Relaxed surfaces of LaNiO3 (R-3)

Miller indices refer to the conventional cell with roughly a = 5.4 Å, c = 27.0 Å. A slab's termination, or an adsorbate's site, needn't be the most stable one. Unless it was free, the lattice is the bulk crystal's, which may come from another functional.

A (11-20) slab (32 La, 32 Ni and 96 O atoms), relaxed in r2SCAN with the first 64 atoms held:
160
Lattice="9.4397 0 0 -3.1466 17.889 0 0 0 26.4038" pbc="T T F"
O 4.65 7.863 11.499
O -1.644 16.808 11.499
O 4.766 3.396 11.623
O -1.527 12.341 11.623
Ni 0 0 11.839
La 3.147 1.165 11.839
Ni 6.293 2.059 11.839
La 0 3.404 11.839
Ni 6.293 4.472 11.839
La 3.147 5.54 11.839
Ni 6.293 6.886 11.839
La 0 7.779 11.839
Ni 3.147 8.944 11.839
La 6.293 10.11 11.839
Ni 0 11.003 11.839
La 3.147 12.349 11.839
Ni 0 13.417 11.839
La 6.293 14.485 11.839
Ni 0 15.83 11.839
La 3.147 16.724 11.839
O 7.82 5.548 12.056
O 1.527 14.493 12.056
O 7.937 1.081 12.18
O 1.644 10.026 12.18
O 1.046 1.081 12.971
O 4.193 10.026 12.971
O 5.177 1.081 13.093
O 0.997 5.548 13.134
O 5.342 5.548 13.054
O -1.116 10.026 13.093
O -0.951 14.493 13.054
O 4.144 14.493 13.134
O 6.869 3.396 13.27
O 2.69 7.863 13.311
O 0.576 12.341 13.27
O 5.836 16.808 13.311
O 2.524 3.396 13.35
O 6.82 7.863 13.433
O 5.671 12.341 13.35
O 0.527 16.808 13.433
O -0.07 7.863 14.224
O 3.076 16.808 14.224
O 0.046 3.396 14.348
O 3.193 12.341 14.348
Ni 4.72 0 14.564
La 7.866 1.165 14.564
Ni 1.573 2.059 14.564
La 4.72 3.404 14.564
Ni 1.573 4.472 14.564
La 7.866 5.54 14.564
Ni 1.573 6.886 14.564
La 4.72 7.779 14.564
Ni -1.573 8.944 14.564
La 1.573 10.11 14.564
Ni 4.72 11.003 14.564
La -1.573 12.349 14.564
Ni 4.72 13.417 14.564
La 1.573 14.485 14.564
Ni 4.72 15.83 14.564
La -1.573 16.724 14.564
O 3.1 5.548 14.781
O 6.247 14.493 14.781
O 3.217 1.081 14.905
O 6.363 10.026 14.905
O 2.454 3.349 8.094
O 6.562 3.44 8.068
O 2.721 8.457 8.123
O 5.601 12.293 8.094
O 0.269 12.384 8.068
O 5.867 17.401 8.123
O 6.945 7.392 8.294
O 0.652 16.336 8.294
O 0.17 8.306 8.474
O 3.316 17.251 8.474
La 7.799 1.448 8.891
La 1.506 10.392 8.891
O 0.12 3.448 8.979
Ni 1.575 4.658 9.035
La 7.719 5.278 8.963
Ni 1.612 7.265 8.995
O 3.267 12.392 8.979
Ni 4.721 13.603 9.035
La 1.426 14.222 8.963
Ni 4.758 16.21 8.995
O 2.982 5.876 9.14
La 4.729 7.847 9.128
O 6.129 14.821 9.14
La -1.564 16.791 9.128
Ni 1.561 2.219 9.229
La 4.599 3.312 9.16
Ni -1.503 8.717 9.152
Ni 4.708 11.163 9.229
La -1.694 12.256 9.16
Ni 1.644 17.661 9.152
O 2.978 1.038 9.37
O 6.125 9.982 9.37
O 0.513 5.964 9.841
O 3.66 14.908 9.841
O 5.666 1.202 10.062
O -0.627 10.146 10.062
O 0.399 1.211 10.336
O 3.545 10.156 10.336
O 5.684 5.521 10.372
O -0.609 14.466 10.372
O 7.279 3.374 10.708
O 2.145 3.55 10.658
O 0.986 12.319 10.708
O 5.291 12.495 10.658
O 2.131 7.761 10.813
O 7.365 8.095 10.819
O 5.278 16.706 10.813
O 1.072 17.039 10.819
O 0.502 0.85 15.585
O 5.735 1.183 15.591
O 3.648 9.794 15.585
O -0.558 10.128 15.591
O 5.722 5.394 15.746
O 0.588 5.57 15.696
O -0.571 14.339 15.746
O 3.734 14.515 15.696
O 2.182 3.423 16.032
O 5.329 12.368 16.032
O 7.468 7.733 16.067
O 1.174 16.678 16.067
O 2.2 7.743 16.342
O 5.347 16.687 16.342
O 7.353 2.981 16.562
O 1.06 11.925 16.562
O 4.888 7.907 17.034
O -1.405 16.851 17.034
La 3.267 5.633 17.244
Ni 6.305 6.725 17.175
La 6.414 14.577 17.244
Ni 0.012 15.67 17.175
Ni 9.369 0.228 17.252
La 3.138 1.098 17.275
O 4.884 3.068 17.264
Ni 3.076 9.172 17.252
La 6.284 10.042 17.275
O -1.409 12.013 17.264
Ni 6.255 1.679 17.409
La 0.147 3.667 17.44
Ni 6.292 4.286 17.369
O 7.746 5.497 17.425
Ni -0.039 10.624 17.409
La 3.294 12.611 17.44
Ni -0.001 13.231 17.369
O 1.453 14.441 17.425
La 0.067 7.497 17.513
La 3.214 16.441 17.513
O 7.697 0.638 17.93
O 1.404 9.583 17.93
O 0.921 1.553 18.11
O 4.068 10.497 18.11
O 5.146 0.488 18.281
O 1.304 5.505 18.336
O 5.412 5.596 18.31
O -1.147 9.432 18.281
O 4.451 14.449 18.336
O -0.881 14.54 18.31

A (01-18) slab (32 La, 32 Ni and 96 O atoms, net moment 1.2 μB), relaxed in r2SCAN with the first 60 atoms held:
160
Lattice="5.45 0 0 0 30.8817 0 0 0 26.4546" pbc="T T F"
O 1.472 14.442 11.244
O 1.472 29.883 11.244
O 4.319 13.962 11.585
O 4.319 29.403 11.585
La 2.725 9.622 11.82
La 2.725 25.062 11.82
Ni 0 0 11.86
La 2.725 5.819 11.901
O 5.234 5.852 11.868
Ni 0 7.72 11.86
O 0.216 9.588 11.853
Ni 0 15.441 11.86
La 2.725 21.26 11.901
O 5.234 21.293 11.868
Ni 0 23.161 11.86
O 0.216 25.029 11.853
O 1.132 1.479 12.136
O 1.132 16.92 12.136
O 3.978 0.999 12.477
O 3.978 16.44 12.477
Ni 2.725 2.475 12.627
Ni 2.725 17.916 12.627
La 0 12.201 12.733
La 0 27.642 12.733
O 2.385 12.192 12.842
O 2.385 27.633 12.842
O 4.019 7.874 13.071
O 4.019 23.315 13.071
O 1.511 4.025 13.166
O 1.511 19.466 13.166
O 1.214 7.569 13.288
O 1.214 23.009 13.288
O 4.156 3.719 13.384
O 4.156 19.16 13.384
O 0.34 14.842 13.612
O 0.34 30.283 13.612
La 2.725 14.833 13.722
La 2.725 30.274 13.722
Ni 0 9.118 13.827
Ni 0 24.559 13.827
O 4.197 10.595 13.978
O 4.197 26.036 13.978
O 1.593 10.114 14.319
O 1.593 25.555 14.319
La 0 1.972 14.635
O 2.509 2.005 14.602
Ni 2.725 3.873 14.594
O 2.941 5.741 14.587
La 0 5.774 14.554
Ni 2.725 11.594 14.594
La 0 17.413 14.635
O 2.509 17.446 14.602
Ni 2.725 19.314 14.594
La 0 21.215 14.554
O 2.941 21.182 14.587
Ni 2.725 27.034 14.594
O 3.857 13.073 14.87
O 3.857 28.513 14.87
O 1.253 12.592 15.211
O 1.253 28.033 15.211
O 0.449 7.618 8.142
O 4.622 11.567 8.128
O 0.442 23.054 8.14
O 4.597 27.021 8.142
O 1.058 0.074 8.169
O 1.059 15.525 8.163
Ni 5.417 1.467 8.514
O 3.923 2.496 8.486
Ni 5.432 16.92 8.526
O 3.935 17.941 8.501
La 2.676 7.288 8.565
La 2.671 22.714 8.562
O 2.763 9.665 8.923
O 2.768 25.103 8.92
Ni 3.018 11.528 9.04
O 1.282 2.619 9.121
Ni 2.767 3.857 9.1
O 1.302 18.046 9.147
Ni 2.777 19.295 9.11
Ni 2.994 26.953 9.052
O 3.029 13.412 9.229
La 0.077 13.557 9.186
O 3.952 20.747 9.25
La 0.062 25.179 9.248
La 0.071 28.998 9.214
O 3.955 5.294 9.295
La 0.075 9.755 9.251
O 2.986 28.825 9.305
O 1.516 5.143 9.714
Ni 0.049 6.416 9.668
O 1.518 20.576 9.721
Ni 0.046 21.848 9.67
O 4.936 0.535 10.035
La 2.581 0.787 9.982
La 2.595 16.203 9.985
O 4.97 15.988 10.08
O 1.442 11.673 10.178
O 1.412 27.08 10.179
O 4.243 7.845 10.448
O 4.238 23.284 10.449
O 1.473 7.645 10.699
O 1.469 23.086 10.694
O 4.014 11.443 10.788
O 3.992 26.901 10.799
O 3.064 3.301 10.954
La 0.016 3.49 10.955
O 3.078 18.762 10.954
La 0.029 18.916 10.986
Ni 2.758 12.928 11.057
Ni 2.747 28.36 11.078
Ni 5.428 14.116 15.377
Ni 5.417 29.547 15.397
La 2.709 8.104 15.5
O 5.111 8.293 15.5
La 2.696 23.559 15.469
O 5.097 23.713 15.501
O 4.161 0.15 15.667
O 4.183 15.575 15.656
O 1.252 3.949 15.755
O 1.256 19.39 15.761
O 3.932 3.748 16.007
O 3.938 19.191 16.006
O 1.313 15.396 16.276
O 1.283 30.803 16.276
O 3.239 11.059 16.419
O 3.205 26.488 16.375
La 0.144 10.807 16.473
La 0.13 26.272 16.469
O 1.209 6.45 16.741
O 1.207 21.899 16.733
Ni 2.676 5.177 16.787
Ni 2.679 20.627 16.784
O 5.189 13.65 17.149
La 2.65 1.839 17.203
O 4.22 6.299 17.159
La 2.654 13.477 17.241
La 2.663 17.296 17.206
O 4.223 21.728 17.205
O 5.146 29.064 17.225
O 1.443 8.974 17.333
Ni 5.398 23.18 17.345
O 1.423 24.429 17.308
La 2.648 28.918 17.269
Ni 5.157 0.065 17.415
Ni 5.408 7.736 17.355
Ni 5.181 15.523 17.403
O 5.412 1.929 17.532
O 5.407 17.372 17.534
La 0.049 4.306 17.89
Ni 2.758 10.127 17.941
La 0.054 19.761 17.893
Ni 2.743 25.555 17.928
O 4.252 9.098 17.968
O 4.24 24.534 17.954
O 3.553 0.026 18.327
O 2.276 3.976 18.312
O 1.667 11.519 18.286
O 3.578 15.454 18.312
O 2.283 19.421 18.314
O 1.666 26.95 18.291

A (10-14) slab (24 La, 24 Ni and 72 O atoms), relaxed in r2SCAN with the first 48 atoms held:
120
Lattice="5.45 0 0 0 21.8731 0 0 0 28.1252" pbc="T T F"
La 2.725 5.5 12.104
O 5.234 5.467 12.07
La 2.725 16.437 12.104
O 5.234 16.403 12.07
La 0 8.152 12.161
O 2.941 8.186 12.195
La 0 19.089 12.161
O 2.941 19.122 12.195
O 3.857 2.998 12.585
O 3.857 13.935 12.585
Ni 2.725 10.158 12.674
Ni 2.725 21.095 12.674
O 1.253 3.337 13.067
O 1.253 14.274 13.067
La 0 0.858 13.446
La 0 11.794 13.446
O 2.385 0.967 13.456
O 2.385 11.903 13.456
O 1.511 6.757 13.904
O 1.294 9.396 13.915
O 1.511 17.693 13.904
O 1.294 20.332 13.915
Ni 2.725 2.716 14.063
Ni 2.725 8.184 14.063
Ni 2.725 13.652 14.063
Ni 2.725 19.121 14.063
O 4.156 6.973 14.211
O 3.939 9.611 14.221
O 4.156 17.909 14.211
O 3.939 20.548 14.221
O 3.065 4.465 14.67
La 0 4.574 14.679
O 3.065 15.402 14.67
La 0 15.511 14.679
O 4.197 2.095 15.058
O 4.197 13.031 15.058
O 1.593 2.434 15.54
Ni 2.725 6.21 15.451
O 1.593 13.37 15.54
Ni 2.725 17.147 15.451
O 2.509 8.183 15.931
O 2.509 19.119 15.931
La 0 8.216 15.964
La 2.725 10.868 16.021
La 0 19.153 15.964
La 2.725 21.805 16.021
O 0.216 10.902 16.055
O 0.216 21.838 16.055
O 2.023 7.782 7.966
O 2.023 18.719 7.966
O 0.247 5.801 8.326
O 0.247 16.738 8.326
La 2.713 5.653 8.549
La 2.713 16.59 8.549
Ni 0.365 7.616 8.802
Ni 0.365 18.553 8.802
O 0.045 9.389 9.129
O 0.045 20.325 9.128
O 3.827 0.54 9.358
O 3.827 11.477 9.358
La 2.981 9.282 9.549
La 2.981 20.218 9.549
O 4.279 7.072 9.911
O 4.279 18.009 9.911
O 4.06 4.343 10.079
O 4.06 15.28 10.079
Ni 5.436 0.043 10.197
Ni 0.019 5.572 10.168
Ni 5.436 10.979 10.197
Ni 0.019 16.509 10.168
O 1.382 4.289 10.275
O 1.382 15.225 10.275
O 1.372 6.849 10.391
O 1.372 17.785 10.391
La 2.689 1.892 10.841
La 2.689 12.829 10.841
O 0.276 1.694 11.032
O 1.614 10.477 11.036
O 0.276 12.631 11.032
O 1.614 21.413 11.036
Ni 5.413 3.527 11.519
Ni 5.413 14.463 11.519
O 4.449 10.334 11.729
O 4.449 21.271 11.729
O 1.001 6.034 16.396
O 1.001 16.971 16.396
Ni 0.037 1.905 16.606
Ni 0.037 12.841 16.606
O 5.175 3.738 17.094
O 3.836 5.892 17.09
O 5.175 14.674 17.094
O 3.836 16.828 17.09
La 2.761 3.54 17.284
La 2.761 14.476 17.284
O 4.078 9.52 17.734
O 4.078 20.456 17.734
O 4.068 1.143 17.851
Ni 0.014 5.389 17.928
O 4.068 12.08 17.851
Ni 0.014 16.325 17.928
O 1.39 1.089 18.046
Ni 5.431 10.796 17.957
O 1.39 12.025 18.046
Ni 5.431 21.732 17.957
O 1.171 9.296 18.214
O 1.171 20.233 18.214
La 2.469 7.087 18.576
La 2.469 18.023 18.576
O 1.623 4.892 18.767
O 1.623 15.828 18.767
O 5.405 6.98 18.997
O 5.405 17.916 18.997
Ni 5.085 8.752 19.323
Ni 5.085 19.689 19.323
La 2.737 10.715 19.577
La 2.737 21.652 19.577
O 5.203 10.567 19.799
O 5.203 21.504 19.799
O 3.427 8.586 20.16
O 3.427 19.523 20.16

A (01-12) slab (24 La, 24 Ni and 72 O atoms), relaxed in r2SCAN with the first 40 atoms held:
120
Lattice="5.45 0 0 0 18.9636 0 0 0 28.2865" pbc="T T F"
La 0 7.338 12.272
La 0 16.82 12.272
O 2.385 7.394 12.367
O 2.385 16.876 12.367
O 4.236 2.475 12.889
O 4.236 11.957 12.889
La 2.725 4.704 13.014
La 2.725 14.186 13.014
O 0.216 4.696 13.06
O 0.216 14.178 13.06
O 1.431 2.351 13.243
O 1.431 11.833 13.243
Ni 0 0.898 13.342
Ni 0 10.38 13.342
O 3.857 9.283 13.515
O 3.857 18.764 13.515
Ni 0 3.175 14.143
Ni 2.725 7.915 14.143
O 1.253 9.087 14.071
Ni 0 12.656 14.143
Ni 2.725 17.397 14.143
O 1.253 18.569 14.071
O 4.197 6.744 14.215
O 4.197 16.226 14.215
O 1.593 6.548 14.771
O 1.593 16.03 14.771
Ni 0 5.451 14.944
Ni 0 14.933 14.944
O 4.019 3.998 15.044
O 4.019 13.48 15.044
O 5.234 1.653 15.227
O 5.234 11.135 15.227
La 2.725 1.645 15.273
La 2.725 11.127 15.273
O 1.214 3.874 15.397
O 1.214 13.356 15.397
O 3.065 8.437 15.92
O 3.065 17.919 15.92
La 0 8.493 16.014
La 0 17.975 16.014
O 5.253 8.348 7.957
O 5.253 17.83 7.957
La 2.715 8.817 8.132
La 2.715 18.299 8.132
O 1.222 1.18 8.623
O 1.339 3.952 8.616
O 2.789 6.341 8.618
O 1.221 10.662 8.623
O 1.339 13.434 8.616
O 2.789 15.823 8.618
O 3.901 3.825 8.749
O 3.901 13.307 8.749
Ni 2.527 2.455 8.84
La 5.314 6.132 8.766
Ni 2.527 11.937 8.84
La 5.314 15.614 8.766
O 3.733 1.082 9.324
O 3.733 10.563 9.324
Ni 0.002 9.443 9.561
Ni 0.002 18.925 9.561
Ni 2.61 4.732 9.672
Ni 2.61 14.214 9.672
O 1.58 8.443 10.077
O 1.58 17.925 10.077
O 4.307 8.147 10.368
O 4.307 17.629 10.368
Ni 2.727 6.993 10.536
Ni 2.727 16.475 10.536
O 2.463 3.18 10.75
La 5.362 3.158 10.7
O 1.243 5.601 10.668
La 5.362 12.64 10.7
O 2.463 12.661 10.75
O 1.243 15.083 10.668
O 3.95 5.407 10.864
O 3.95 14.889 10.864
O 0.209 0.791 11.28
O 0.209 10.273 11.28
La 2.706 0.614 11.571
La 2.706 10.095 11.571
La 2.744 5.736 16.715
La 2.744 15.217 16.715
O 5.241 5.558 17.006
O 5.241 15.04 17.006
O 1.5 0.942 17.422
O 1.5 10.424 17.422
O 2.987 3.169 17.537
O 2.987 12.651 17.537
O 4.207 0.748 17.618
La 0.088 3.191 17.587
O 4.207 10.23 17.618
La 0.088 12.673 17.587
Ni 2.723 8.838 17.751
Ni 2.723 18.319 17.75
O 1.143 7.684 17.919
O 1.143 17.166 17.919
O 3.87 7.388 18.209
O 3.87 16.87 18.209
Ni 2.84 1.617 18.614
Ni 2.84 11.099 18.614
Ni 5.448 6.388 18.725
Ni 5.448 15.87 18.725
O 1.717 5.268 18.963
O 1.717 14.749 18.963
Ni 2.923 3.894 19.446
Ni 2.924 13.376 19.446
La 0.136 0.217 19.521
O 1.549 2.524 19.537
La 0.136 9.699 19.521
O 1.549 12.006 19.537
O 2.661 0.008 19.669
O 4.111 2.397 19.67
O 4.228 5.169 19.664
O 2.661 9.49 19.669
O 4.111 11.879 19.67
O 4.229 14.651 19.664
La 2.735 7.014 20.155
La 2.735 16.496 20.154
O 0.197 7.483 20.33
O 0.197 16.965 20.33

A (10-17) slab (32 La, 32 Ni and 96 O atoms), relaxed in r2SCAN with the first 64 atoms held:
160
Lattice="5.45 0 0 0 28.3754 0 0 0 28.0035" pbc="T T F"
La 2.725 12.042 11.939
Ni 0 14.111 11.887
La 0 26.229 11.939
Ni 2.725 28.299 11.887
O 0.216 12.083 11.962
O 2.941 26.27 11.962
La 0 1.708 12.185
O 2.385 1.815 12.164
La 2.725 15.896 12.185
O 5.11 16.003 12.164
Ni 2.725 3.664 12.272
Ni 0 17.851 12.272
O 3.065 5.512 12.381
La 0 5.62 12.36
O 0.34 19.7 12.381
La 2.725 19.807 12.36
O 2.509 9.433 12.582
La 0 9.474 12.606
O 5.234 23.62 12.582
La 2.725 23.661 12.606
Ni 2.725 7.404 12.658
Ni 0 21.592 12.658
O 4.019 13.715 13.288
O 1.294 27.903 13.288
O 4.197 3.337 13.4
O 1.472 17.524 13.4
O 1.214 14.006 13.524
O 3.939 28.194 13.524
O 1.132 7.197 13.749
O 3.857 21.385 13.749
O 1.593 3.794 13.771
Ni 0 12.589 13.76
O 4.319 17.982 13.771
Ni 2.725 26.777 13.76
O 4.236 11.173 13.996
O 1.511 25.361 13.996
O 3.978 7.655 14.121
O 1.253 21.842 14.121
O 1.431 11.464 14.232
O 4.156 25.652 14.232
La 2.725 1.518 14.915
O 0.216 1.559 14.938
Ni 0 3.587 14.862
La 0 15.705 14.915
O 2.941 15.746 14.938
Ni 2.725 17.775 14.862
O 5.11 5.479 15.14
O 2.385 19.667 15.14
La 2.725 5.372 15.161
Ni 0 7.327 15.248
La 0 19.559 15.161
Ni 2.725 21.515 15.248
La 2.725 9.283 15.335
La 0 23.471 15.335
O 0.34 9.176 15.356
O 3.065 23.364 15.356
Ni 0 11.068 15.633
La 2.725 13.137 15.581
O 5.234 13.096 15.558
Ni 2.725 25.256 15.633
La 0 27.325 15.581
O 2.509 27.284 15.558
O 4.019 3.191 16.264
O 1.294 17.379 16.264
O 4.879 10.368 8.018
O 2.154 24.556 8.018
O 3.834 0.086 8.274
O 1.109 14.274 8.274
Ni 3.105 10.453 8.819
Ni 0.38 24.641 8.819
O 2.849 8.39 8.948
O 0.124 22.577 8.948
La 5.422 8.412 9.109
La 2.697 22.599 9.109
Ni 5.422 0.005 9.237
O 5.128 5.775 9.249
La 0.215 12.189 9.226
O 2.613 12.293 9.226
Ni 2.697 14.193 9.237
O 2.403 19.963 9.249
La 2.94 26.377 9.226
O 5.338 26.481 9.226
O 0.356 1.953 9.26
O 3.081 16.14 9.26
La 2.77 1.708 9.47
Ni 5.442 3.856 9.542
La 0.045 15.896 9.47
Ni 2.717 18.044 9.542
La 2.847 5.832 9.937
La 0.122 20.019 9.937
O 4.312 13.975 10.22
O 1.587 28.163 10.22
O 1.331 10.078 10.282
O 4.056 24.265 10.282
O 3.851 3.594 10.592
O 3.972 10.22 10.589
O 1.126 17.781 10.592
O 1.247 24.408 10.589
Ni 2.684 8.913 10.766
Ni 5.409 23.1 10.766
O 4.354 0.111 10.869
O 1.629 14.299 10.869
O 1.26 4.124 10.975
O 3.986 18.312 10.975
O 1.431 7.512 11.051
O 4.156 21.7 11.051
O 4.099 7.706 11.201
O 1.374 21.894 11.201
O 1.574 7.133 16.26
O 4.299 21.321 16.26
O 1.18 3.332 16.506
O 3.905 17.519 16.506
O 3.736 11.119 16.594
O 1.011 25.307 16.594
Ni 5.374 1.962 16.746
O 4.266 7.596 16.708
Ni 2.649 16.15 16.746
O 1.541 21.784 16.708
O 4.087 0.623 16.837
O 1.362 14.81 16.837
O 1.081 11.194 17.328
O 3.806 25.382 17.327
O 1.129 0.632 17.381
O 3.854 14.82 17.381
O 2.845 5.407 17.561
O 0.12 19.595 17.561
Ni 2.714 7.243 17.791
Ni 5.439 21.431 17.791
O 2.414 9.098 17.865
O 5.139 23.285 17.865
La 5.369 5.127 18.051
La 2.644 19.314 18.051
Ni 2.725 10.953 18.229
Ni 0 25.141 18.229
La 5.412 8.964 18.29
La 2.687 23.152 18.29
La 5.184 12.817 18.413
La 2.459 27.005 18.413
O 5.144 2.238 18.535
O 2.419 16.426 18.535
Ni 5.046 0.382 18.592
Ni 2.321 14.569 18.592
La 2.657 2.56 18.736
La 5.382 16.748 18.737
O 2.707 12.773 18.76
O 5.432 26.961 18.76
O 1.375 6.926 19.003
O 4.1 21.114 19.003
O 3.869 7.009 19.192
O 4.284 10.737 19.198
O 1.144 21.197 19.192
O 1.559 24.925 19.198
O 3.463 0.408 19.518
O 0.738 14.596 19.518
Ni 2.652 5.565 19.561
Ni 5.377 19.753 19.561
O 1.403 4.283 19.663
O 3.909 4.321 19.725
O 1.184 18.509 19.725
O 4.128 18.471 19.663

A (01-15) slab (24 La, 24 Ni and 72 O atoms), relaxed in r2SCAN with the first 44 atoms held:
120
Lattice="5.45 0 0 0 23.8231 0 0 0 26.0146" pbc="T T F"
O 4.019 1.708 11.106
O 1.294 13.619 11.106
O 1.214 1.46 11.388
O 4.197 4.564 11.364
O 3.939 13.372 11.388
O 1.472 16.475 11.364
Ni 0 3.092 11.557
Ni 2.725 15.004 11.557
Ni 2.725 5.677 11.735
O 3.857 7.18 11.664
Ni 0 17.589 11.735
O 1.132 19.092 11.664
O 1.593 4.175 11.807
O 4.319 16.086 11.807
Ni 0 8.263 11.913
Ni 2.725 20.174 11.913
O 1.253 6.791 12.106
O 4.236 9.895 12.083
O 3.978 18.703 12.106
O 1.511 21.806 12.083
O 1.431 9.647 12.364
O 4.156 21.559 12.364
La 0 0.004 13.031
La 2.725 11.916 13.031
O 0.216 11.891 13.071
O 2.941 23.803 13.071
La 2.725 2.724 13.328
La 0 14.636 13.328
O 5.11 2.741 13.437
O 2.385 14.653 13.437
Ni 0 10.075 13.507
Ni 2.725 21.986 13.507
O 3.065 5.497 13.578
O 0.34 17.408 13.578
La 0 5.514 13.686
La 2.725 17.425 13.686
O 5.234 8.258 13.943
O 2.509 20.17 13.943
La 2.725 8.234 13.983
La 0 20.145 13.983
O 4.019 10.502 14.65
O 1.294 22.414 14.65
O 1.472 1.447 14.908
O 4.197 13.358 14.908
O 1.207 7.21 7.848
O 3.932 19.122 7.848
O 3.705 4.799 8.065
Ni 2.681 6.254 8.122
O 0.98 16.711 8.065
Ni 5.406 18.165 8.122
Ni 0.063 8.713 8.195
Ni 2.788 20.624 8.195
O 3.994 7.474 8.412
O 1.443 10.076 8.438
Ni 2.798 11.364 8.382
O 1.269 19.386 8.412
O 4.168 21.988 8.438
Ni 0.073 23.275 8.382
O 4.276 0.894 8.617
O 4.178 10.087 8.599
O 1.551 12.805 8.617
O 1.453 21.999 8.599
O 1.347 0.855 8.779
O 4.072 12.767 8.779
La 2.809 3.096 9.46
La 0.084 15.008 9.46
O 0.204 3.13 9.684
La 5.312 5.919 9.703
O 2.929 15.042 9.684
La 2.587 17.831 9.703
O 2.23 5.694 9.852
O 4.955 17.606 9.852
Ni 0.014 1.277 9.958
Ni 2.739 13.189 9.958
O 0.345 8.428 10.077
La 2.747 8.777 10.061
O 3.07 20.34 10.077
La 0.022 20.688 10.061
La 0.064 11.341 10.172
La 2.789 23.252 10.172
O 2.617 11.388 10.444
O 5.342 23.3 10.444
O 1.232 10.24 14.966
O 3.957 22.152 14.966
Ni 0.021 11.871 15.134
Ni 2.746 23.782 15.134
O 1.148 4.066 15.291
O 3.873 15.978 15.291
Ni 5.446 2.569 15.36
Ni 2.721 14.48 15.36
O 4.34 1.039 15.483
Ni 2.741 5.24 15.529
O 1.434 6.784 15.525
O 1.615 12.95 15.483
Ni 0.016 17.151 15.529
O 4.159 18.696 15.525
O 3.943 3.684 15.65
O 1.218 15.595 15.65
O 4.084 6.689 16.127
O 1.359 18.601 16.127
La 5.449 8.643 16.487
La 2.724 20.555 16.487
La 2.838 11.276 16.656
La 0.113 23.188 16.656
La 2.601 2.291 17.022
O 2.823 8.925 16.965
La 5.326 14.202 17.022
O 0.098 20.837 16.965
O 5.097 11.701 17.116
O 2.372 23.612 17.116
Ni 2.53 7.054 17.227
Ni 5.255 18.965 17.227
La 0.091 5.07 17.321
La 2.816 16.982 17.321
O 0.356 2.559 17.446
O 3.081 14.471 17.446
O 2.524 5.151 17.549
O 5.249 17.063 17.549
O 0.893 7.237 18.082
O 3.618 19.149 18.082
